Relaxed structures: P63/mmc K3P(10-10) on P63mc ZnO(11-20)

1 cell of K3P(10-10) on 2 of ZnO(11-20), with [1-210] along [1-100]; the film is strained by +4.4% and −0.8% in the plane and −0.4% along its normal. The learned potential PET-MAD placed the film on the substrate, for up to three pairs of terminations. DFT then relaxed up to 6 Å on each side of the interface, with the rest of the substrate held and the rest of the film rigid, and the same atoms of each slab alone.

The interface (30 K, 56 O, 10 P and 56 Zn atoms), relaxed in r2SCAN+rVV10:
152
Lattice="0 5.5981 0 -10.4037 0 0 0 0 60.48" pbc="T T F"
O -7.161 0.98 7.023
O -1.96 0.98 7.023
O -9.762 4.628 7.026
O -4.56 4.628 7.026
Zn -5.339 0.711 7.269
Zn -0.137 0.711 7.269
Zn -7.939 4.895 7.271
Zn -2.737 4.895 7.271
O -9.773 1.843 8.645
O -4.571 1.843 8.645
Zn -7.803 1.911 8.594
Zn -2.601 1.911 8.594
Zn -5.202 3.692 8.592
Zn 0 3.692 8.592
O -7.171 3.761 8.643
O -1.97 3.761 8.643
O -7.186 0.95 10.241
O -1.984 0.95 10.241
O -9.786 4.651 10.242
O -4.584 4.651 10.242
Zn -5.211 0.916 10.275
Zn -0.009 0.916 10.275
Zn -7.811 4.683 10.276
Zn -2.61 4.683 10.276
O -9.776 1.866 11.864
Zn -7.801 1.866 11.864
O -4.574 1.866 11.864
Zn -2.599 1.866 11.864
Zn -10.402 3.732 11.864
O -7.175 3.732 11.864
Zn -5.2 3.732 11.864
O -1.974 3.732 11.864
Zn -10.402 0.933 13.48
O -7.175 0.933 13.48
Zn -5.2 0.933 13.48
O -1.974 0.933 13.48
O -9.776 4.665 13.48
Zn -7.801 4.665 13.48
O -4.574 4.665 13.48
Zn -2.599 4.665 13.48
O -9.776 1.866 15.096
Zn -7.801 1.866 15.096
O -4.574 1.866 15.096
Zn -2.599 1.866 15.096
Zn -10.402 3.732 15.096
O -7.175 3.732 15.096
Zn -5.2 3.732 15.096
O -1.974 3.732 15.096
Zn -10.402 0.933 16.712
O -7.175 0.933 16.712
Zn -5.2 0.933 16.712
O -1.974 0.933 16.712
O -9.776 4.665 16.712
Zn -7.801 4.665 16.712
O -4.574 4.665 16.712
Zn -2.599 4.665 16.712
O -9.776 1.866 18.328
Zn -7.801 1.866 18.328
O -4.574 1.866 18.328
Zn -2.599 1.866 18.328
Zn -10.402 3.732 18.328
O -7.175 3.732 18.328
Zn -5.2 3.732 18.328
O -1.974 3.732 18.328
Zn -10.402 0.933 19.944
O -7.175 0.933 19.944
Zn -5.2 0.933 19.944
O -1.974 0.933 19.944
O -9.776 4.665 19.944
Zn -7.801 4.665 19.944
O -4.574 4.665 19.944
Zn -2.599 4.665 19.944
O -9.776 1.866 21.56
Zn -7.801 1.866 21.56
O -4.574 1.866 21.56
Zn -2.599 1.866 21.56
Zn -10.402 3.732 21.56
O -7.175 3.732 21.56
Zn -5.2 3.732 21.56
O -1.974 3.732 21.56
O -4.557 4.679 23.143
O -7.163 0.913 23.151
Zn -5.184 0.936 23.165
Zn -0.031 0.947 23.178
O -2 0.97 23.228
O -9.784 4.678 23.175
Zn -7.815 4.66 23.163
Zn -2.578 4.686 23.165
Zn -7.843 1.845 24.706
Zn -5.239 3.698 24.651
O -9.812 1.831 24.842
O -4.588 1.853 24.799
O -7.211 3.713 24.793
Zn 0.001 3.711 24.751
O -1.966 3.758 24.784
Zn -2.599 1.889 24.901
O -7.167 0.893 26.322
O -4.567 4.601 26.304
Zn -5.171 0.836 26.393
O -9.809 4.634 26.426
Zn -7.843 4.673 26.444
Zn -2.583 4.736 26.379
Zn -0.132 0.87 26.467
O -2.067 1.02 26.583
Zn -5.345 3.282 27.404
Zn -7.998 2.072 27.565
Zn -0.29 3.482 27.721
O -9.785 1.849 28.019
O -7.103 3.675 27.974
O -2.086 3.802 27.996
O -4.657 1.69 28.07
Zn -2.701 2.012 28.576
K -3.913 4.96 29.366
K -6.172 2.157 30.414
K -9.708 1.481 30.555
P -2.644 1.768 30.905
K -0.962 4.469 31.786
P -7.93 4.616 32.335
K -4.557 4.718 32.669
K -8.057 1.821 33.893
K -2.648 1.817 33.997
K -9.956 4.627 35.61
K -6.448 4.608 35.609
P -2.998 4.612 35.617
P -8.202 1.825 37.225
K -4.757 1.828 37.232
K -1.246 1.801 37.233
K -8.215 4.621 38.849
K -3.008 4.611 38.856
K -9.956 1.827 40.475
K -6.448 1.809 40.474
P -2.998 1.813 40.482
P -8.202 4.624 42.09
K -4.757 4.627 42.097
K -1.246 4.6 42.098
K -8.215 1.822 43.715
K -3.008 1.812 43.722
K -9.956 4.627 45.341
K -6.448 4.608 45.34
P -2.998 4.612 45.348
P -8.202 1.825 46.956
K -4.757 1.828 46.963
K -1.246 1.801 46.964
K -8.217 4.624 48.515
K -3.009 4.61 48.69
K -9.964 1.828 50.181
K -6.449 1.824 50.166
P -3.009 1.815 50.349
P -8.209 4.628 51.715
K -4.839 4.626 51.937
K -1.169 4.625 51.947
K -8.19 1.832 53.483

The strained slab of P63/mmc K3P(10-10) alone (30 K and 10 P atoms), relaxed in r2SCAN+rVV10:
40
Lattice="0 5.5981 0 -10.4037 0 0 0 0 38.4" pbc="T T F"
K -2.987 4.599 7.007
K -9.969 1.794 8.52
K -6.288 1.828 8.615
P -2.914 1.802 8.77
P -8.124 4.62 10.149
K -4.671 4.624 10.346
K -1.161 4.605 10.254
K -8.185 1.821 11.823
K -2.93 1.816 11.951
K -9.949 4.629 13.529
K -6.441 4.61 13.528
P -2.992 4.615 13.536
P -8.195 1.828 15.143
K -4.75 1.831 15.151
K -1.24 1.804 15.152
K -8.209 4.623 16.768
K -3.001 4.614 16.775
K -9.949 1.83 18.394
K -6.441 1.811 18.393
P -2.992 1.816 18.401
P -8.195 4.627 20.009
K -4.75 4.63 20.016
K -1.24 4.603 20.017
K -8.209 1.825 21.634
K -3.001 1.815 21.641
K -9.949 4.629 23.26
K -6.441 4.61 23.259
P -2.992 4.615 23.267
P -8.195 1.828 24.874
K -4.75 1.831 24.881
K -1.24 1.804 24.883
K -8.21 4.627 26.434
K -3.003 4.612 26.609
K -9.957 1.83 28.099
K -6.442 1.826 28.084
P -3.002 1.817 28.268
P -8.202 4.63 29.634
K -4.833 4.629 29.856
K -1.163 4.628 29.866
K -8.183 1.835 31.401
